Relaxed structures: F-43m AlSb(110) on Pnnm In4Te3(010)

2 cells of AlSb(110) on 1 of In4Te3(010), with [1-10] along [001]; the film is strained by +4.1% and +2.1% in the plane and −1.9% along its normal. The learned potential PET-MAD placed the film on the substrate, for up to three pairs of terminations. DFT then relaxed up to 6 Å on each side of the interface, with the rest of the substrate held and the rest of the film rigid, and the same atoms of each slab alone.

The interface (22 Al, 24 In, 22 Sb and 18 Te atoms), relaxed in r2SCAN+rVV10:
86
Lattice="4.45 0 0 0 12.8343 0 0 0 64" pbc="T T F"
Te 4.448 8.245 7.45
In 4.447 11.348 7.872
In 2.222 8.19 9.209
Te 2.225 10.954 10.23
In 2.232 6.761 11.602
Te 2.233 1.772 12.001
In 4.448 10.904 12.198
Te 0.005 8.155 12.968
In 2.22 4.37 13.123
In 0.011 0.576 13.468
Te 0 4.62 14.995
Te 2.225 10.923 15.307
In 2.225 7.755 15.379
In 0 1.874 15.931
In 0 10.96 17.095
In 2.225 5.079 17.648
Te 2.225 1.911 17.72
Te 0 8.214 18.032
In 0 12.512 19.412
In 2.225 8.41 19.902
Te 0 4.664 20.069
Te 2.225 11.081 20.847
In 0 1.993 21.014
In 2.225 6.095 21.503
Te 2.225 1.797 22.884
Te 0 8.328 23.196
In 0 11.496 23.268
In 2.225 4.543 23.82
In 2.225 8.291 24.984
In 0 1.338 25.537
Te 0 4.506 25.609
Te 2.225 11.037 25.921
In 2.222 7.024 27.487
In 0 10.809 27.767
Te 2.228 1.881 27.91
In 2.233 4.582 28.897
Te 4.448 8.268 28.955
In 0.003 0.404 29.185
Te 0.001 4.614 30.857
In 0.01 1.845 31.536
Te 2.236 1.183 33.174
In 2.317 6.167 33.167
Sb 0.024 10.926 34.832
Sb 0.032 4.515 34.965
Al 2.257 2.937 35.167
Al 2.249 9.682 35.615
Al 0.027 12.444 37.088
Sb 2.252 1.195 37.209
Al 0.026 5.999 37.182
Sb 2.251 7.555 37.199
Al 2.252 2.825 39.337
Sb 0.027 4.394 39.336
Al 2.253 9.264 39.333
Sb 0.028 10.847 39.291
Sb 2.252 1.193 41.464
Al 0.028 6.038 41.463
Sb 2.252 7.61 41.464
Al 0.028 12.455 41.463
Al 2.253 2.829 43.6
Sb 0.027 4.402 43.601
Al 2.253 9.247 43.6
Sb 0.027 10.819 43.601
Sb 2.252 1.193 45.738
Al 0.028 6.038 45.738
Sb 2.252 7.61 45.738
Al 0.028 12.455 45.738
Al 2.253 2.829 47.875
Sb 0.027 4.402 47.876
Al 2.253 9.247 47.875
Sb 0.027 10.819 47.876
Sb 2.252 1.193 50.013
Al 0.028 6.038 50.012
Sb 2.252 7.61 50.013
Al 0.028 12.455 50.012
Al 2.258 2.836 52.146
Al 2.258 9.253 52.146
Sb 0.032 4.416 52.156
Sb 0.032 10.833 52.156
Sb 2.257 1.142 54.269
Sb 2.257 7.559 54.269
Al 0.034 5.999 54.356
Al 0.034 12.416 54.356
Al 2.252 3.27 55.84
Al 2.252 9.687 55.84
Sb 0.026 4.528 56.6
Sb 0.026 10.945 56.6

The strained slab of F-43m AlSb(110) alone (22 Al and 22 Sb atoms), relaxed in r2SCAN+rVV10:
44
Lattice="4.45 0 0 0 12.8343 0 0 0 35.84" pbc="T T F"
Sb 0.033 4.537 7.062
Sb 0.031 10.954 7.061
Al 2.255 3.285 7.832
Al 2.253 9.705 7.831
Al 0.034 6.007 9.304
Al 0.033 12.422 9.304
Sb 2.258 1.149 9.395
Sb 2.26 7.567 9.391
Al 2.254 2.839 11.513
Sb 0.033 4.417 11.497
Al 2.255 9.255 11.51
Sb 0.032 10.832 11.499
Sb 2.253 1.191 13.642
Al 0.03 6.036 13.641
Sb 2.253 7.608 13.642
Al 0.03 12.453 13.641
Al 2.255 2.827 15.778
Sb 0.028 4.399 15.779
Al 2.255 9.244 15.778
Sb 0.028 10.817 15.779
Sb 2.253 1.191 17.916
Al 0.03 6.036 17.916
Sb 2.253 7.608 17.916
Al 0.03 12.453 17.916
Al 2.255 2.827 20.053
Sb 0.028 4.399 20.054
Al 2.255 9.244 20.053
Sb 0.028 10.817 20.054
Sb 2.253 1.191 22.191
Al 0.03 6.036 22.191
Sb 2.253 7.608 22.191
Al 0.03 12.453 22.191
Al 2.26 2.833 24.324
Sb 0.034 4.413 24.334
Al 2.26 9.25 24.324
Sb 0.034 10.831 24.334
Sb 2.259 1.14 26.447
Sb 2.259 7.557 26.447
Al 0.036 5.997 26.534
Al 0.036 12.414 26.534
Al 2.253 3.268 28.018
Al 2.253 9.685 28.018
Sb 0.028 4.526 28.779
Sb 0.028 10.943 28.779
